Relaxed crystal structures

AcMg2Cu (Cmcm), relaxed in r2SCAN:
{"group": "Cmcm", "cell": {"a": 4.566, "b": 10.733, "c": 8.194}, "sites": [["Ac", "4c", 0, 0.0519, 0.25], ["Mg", "8f", 0, 0.3396, 0.0564], ["Cu", "4c", 0, 0.7686, 0.25]]}

ErCu2In (Fm-3m), relaxed in PBEsol:
{"group": "Fm-3m", "cell": {"a": 6.485}, "sites": [["Er", "4a", 0, 0, 0], ["Cu", "8c", 0.25, 0.25, 0.25], ["In", "4b", 0.5, 0.5, 0.5]]}

Sc2Cu5Ga3 (Cmc21), relaxed in r2SCAN:
{"group": "Cmc2_1", "cell": {"a": 4.149, "b": 20.922, "c": 6.717}, "sites": [["Sc", "4a", 0, 0.0237, 0], ["Sc", "4a", 0, 0.3107, 0.154], ["Cu", "4a", 0, 0.1259, 0.2776], ["Cu", "4a", 0, 0.1916, 0.9544], ["Cu", "4a", 0, 0.2281, 0.4428], ["Cu", "4a", 0, 0.3811, 0.4977], ["Cu", "4a", 0, 0.452, 0.202], ["Ga", "4a", 0, 0.1042, 0.6605], ["Ga", "4a", 0, 0.2948, 0.7338], ["Ga", "4a", 0, 0.4381, 0.8271]]}

Sc2Cu5Ga3 (R-3m), relaxed in r2SCAN:
{"group": "R-3m", "cell": {"a": 4.153, "c": 29.596}, "sites": [["Ga", "3a", 0, 0, 0], ["Ga", "6c", 0, 0, 0.2181], ["Sc", "6c", 0, 0, 0.4009], ["Cu", "6c", 0, 0, 0.1338], ["Cu", "6c", 0, 0, 0.31], ["Cu", "3b", 0, 0, 0.5]]}

Sc2Cu5Zn2Ga (R-3m), no spin, relaxed in r2SCAN:
{"group": "R-3m", "cell": {"a": 4.303, "c": 26.261}, "sites": [["Ga", "3a", 0, 0, 0], ["Zn", "6c", 0, 0, 0.1992], ["Sc", "6c", 0, 0, 0.3988], ["Cu", "6c", 0, 0, 0.1045], ["Cu", "6c", 0, 0, 0.2981], ["Cu", "3b", 0, 0, 0.5]]}
